Relaxed structures from a DFT study of a single Rh adatom on Rh(111) with Ir in a quarter of its top layer

They can include metastable forms and reference structures, such as a clean host or a free molecule. Learned potentials proposed many of the starting structures, and made any amorphous part.

A clean slab (Ir4Rh60, net moment 2 μB), relaxed in r2SCAN+rVV10 with the first 32 atoms held:
64
Lattice="10.7147 0 0 5.3573 9.2792 0 0 0 22.1" pbc="T T F"
Rh 1.339 0.773 2
Rh 4.018 0.773 2
Rh 6.697 0.773 2
Rh 9.375 0.773 2
Rh 2.679 3.093 2
Rh 5.357 3.093 2
Rh 8.036 3.093 2
Rh 10.715 3.093 2
Rh 4.018 5.413 2
Rh 6.697 5.413 2
Rh 9.375 5.413 2
Rh 12.054 5.413 2
Rh 5.357 7.733 2
Rh 8.036 7.733 2
Rh 10.715 7.733 2
Rh 13.393 7.733 2
Rh 2.679 1.546 4.187
Rh 5.357 1.546 4.187
Rh 8.036 1.546 4.187
Rh 10.715 1.546 4.187
Rh 4.018 3.866 4.187
Rh 6.697 3.866 4.187
Rh 9.375 3.866 4.187
Rh 12.054 3.866 4.187
Rh 5.357 6.186 4.187
Rh 8.036 6.186 4.187
Rh 10.715 6.186 4.187
Rh 13.393 6.186 4.187
Rh 6.697 8.506 4.187
Rh 9.375 8.506 4.187
Rh 12.054 8.506 4.187
Rh 14.733 8.506 4.187
Rh 0 0 6.344
Rh 2.678 0 6.344
Rh 5.358 0 6.344
Rh 8.036 0 6.344
Rh 1.339 2.319 6.344
Rh 4.018 2.32 6.338
Rh 6.697 2.319 6.344
Rh 9.375 2.32 6.338
Rh 2.679 4.64 6.344
Rh 5.357 4.64 6.344
Rh 8.036 4.64 6.344
Rh 10.714 4.64 6.344
Rh 4.018 6.959 6.344
Rh 6.697 6.959 6.338
Rh 9.375 6.959 6.344
Rh 12.054 6.959 6.338
Ir 1.339 0.773 8.468
Rh 4.018 0.773 8.516
Ir 6.697 0.773 8.468
Rh 9.375 0.773 8.516
Rh 2.678 3.093 8.516
Rh 5.357 3.093 8.516
Rh 8.036 3.093 8.516
Rh 10.715 3.093 8.516
Ir 4.018 5.413 8.468
Rh 6.697 5.413 8.516
Ir 9.375 5.413 8.468
Rh 12.054 5.413 8.516
Rh 5.357 7.733 8.516
Rh 8.036 7.733 8.516
Rh 10.714 7.733 8.516
Rh 13.393 7.733 8.516

A clean slab (Ir4Rh60), relaxed in PBEsol with the first 32 atoms held:
64
Lattice="10.692 0 0 5.346 9.2596 0 0 0 22.0534" pbc="T T F"
Rh 1.336 0.772 1.996
Rh 4.009 0.772 1.996
Rh 6.683 0.772 1.996
Rh 9.355 0.772 1.996
Rh 2.673 3.087 1.996
Rh 5.346 3.087 1.996
Rh 8.019 3.087 1.996
Rh 10.692 3.087 1.996
Rh 4.009 5.402 1.996
Rh 6.683 5.402 1.996
Rh 9.355 5.402 1.996
Rh 12.028 5.402 1.996
Rh 5.346 7.716 1.996
Rh 8.019 7.716 1.996
Rh 10.692 7.716 1.996
Rh 13.365 7.716 1.996
Rh 2.673 1.543 4.178
Rh 5.346 1.543 4.178
Rh 8.019 1.543 4.178
Rh 10.692 1.543 4.178
Rh 4.009 3.858 4.178
Rh 6.683 3.858 4.178
Rh 9.355 3.858 4.178
Rh 12.028 3.858 4.178
Rh 5.346 6.173 4.178
Rh 8.019 6.173 4.178
Rh 10.692 6.173 4.178
Rh 13.365 6.173 4.178
Rh 6.683 8.488 4.178
Rh 9.355 8.488 4.178
Rh 12.028 8.488 4.178
Rh 14.702 8.488 4.178
Rh 0 0 6.329
Rh 2.673 0 6.329
Rh 5.346 0 6.329
Rh 8.019 0 6.329
Rh 1.336 2.314 6.329
Rh 4.009 2.315 6.323
Rh 6.683 2.314 6.329
Rh 9.356 2.315 6.323
Rh 2.673 4.63 6.329
Rh 5.346 4.63 6.329
Rh 8.019 4.63 6.329
Rh 10.692 4.63 6.329
Rh 4.009 6.944 6.329
Rh 6.683 6.945 6.323
Rh 9.356 6.944 6.329
Rh 12.028 6.945 6.323
Ir 1.336 0.772 8.452
Rh 4.009 0.771 8.49
Ir 6.683 0.772 8.452
Rh 9.355 0.771 8.49
Rh 2.672 3.087 8.49
Rh 5.346 3.087 8.49
Rh 8.018 3.087 8.49
Rh 10.693 3.087 8.49
Ir 4.009 5.402 8.452
Rh 6.683 5.401 8.49
Ir 9.355 5.402 8.452
Rh 12.028 5.401 8.49
Rh 5.345 7.717 8.49
Rh 8.02 7.717 8.49
Rh 10.691 7.717 8.49
Rh 13.366 7.717 8.49

A clean slab (Ir4Rh60), relaxed in RPBE with the first 32 atoms held:
64
Lattice="10.9002 0 0 5.4501 9.4399 0 0 0 22.4828" pbc="T T F"
Rh 1.363 0.787 2.035
Rh 4.088 0.787 2.035
Rh 6.813 0.787 2.035
Rh 9.538 0.787 2.035
Rh 2.725 3.147 2.035
Rh 5.45 3.147 2.035
Rh 8.175 3.147 2.035
Rh 10.9 3.147 2.035
Rh 4.088 5.507 2.035
Rh 6.813 5.507 2.035
Rh 9.538 5.507 2.035
Rh 12.263 5.507 2.035
Rh 5.45 7.867 2.035
Rh 8.175 7.867 2.035
Rh 10.9 7.867 2.035
Rh 13.625 7.867 2.035
Rh 2.725 1.573 4.26
Rh 5.45 1.573 4.26
Rh 8.175 1.573 4.26
Rh 10.9 1.573 4.26
Rh 4.088 3.933 4.26
Rh 6.813 3.933 4.26
Rh 9.538 3.933 4.26
Rh 12.263 3.933 4.26
Rh 5.45 6.293 4.26
Rh 8.175 6.293 4.26
Rh 10.9 6.293 4.26
Rh 13.625 6.293 4.26
Rh 6.813 8.653 4.26
Rh 9.538 8.653 4.26
Rh 12.263 8.653 4.26
Rh 14.988 8.653 4.26
Rh 0.001 0.001 6.447
Rh 2.724 0.001 6.447
Rh 5.451 0.001 6.447
Rh 8.174 0.001 6.447
Rh 1.363 2.359 6.447
Rh 4.088 2.36 6.44
Rh 6.813 2.359 6.447
Rh 9.538 2.36 6.44
Rh 2.726 4.721 6.447
Rh 5.449 4.721 6.447
Rh 8.176 4.721 6.447
Rh 10.899 4.721 6.447
Rh 4.088 7.079 6.447
Rh 6.813 7.08 6.44
Rh 9.538 7.079 6.447
Rh 12.263 7.08 6.44
Ir 1.363 0.787 8.601
Ir 6.813 0.787 8.601
Ir 4.088 5.507 8.601
Ir 9.538 5.507 8.601
Rh 4.088 0.786 8.652
Rh 9.538 0.786 8.652
Rh 2.725 3.147 8.652
Rh 5.45 3.147 8.652
Rh 8.175 3.147 8.652
Rh 10.9 3.147 8.652
Rh 6.813 5.506 8.652
Rh 12.263 5.506 8.652
Rh 5.45 7.867 8.652
Rh 8.175 7.867 8.652
Rh 10.9 7.867 8.652
Rh 13.626 7.867 8.652
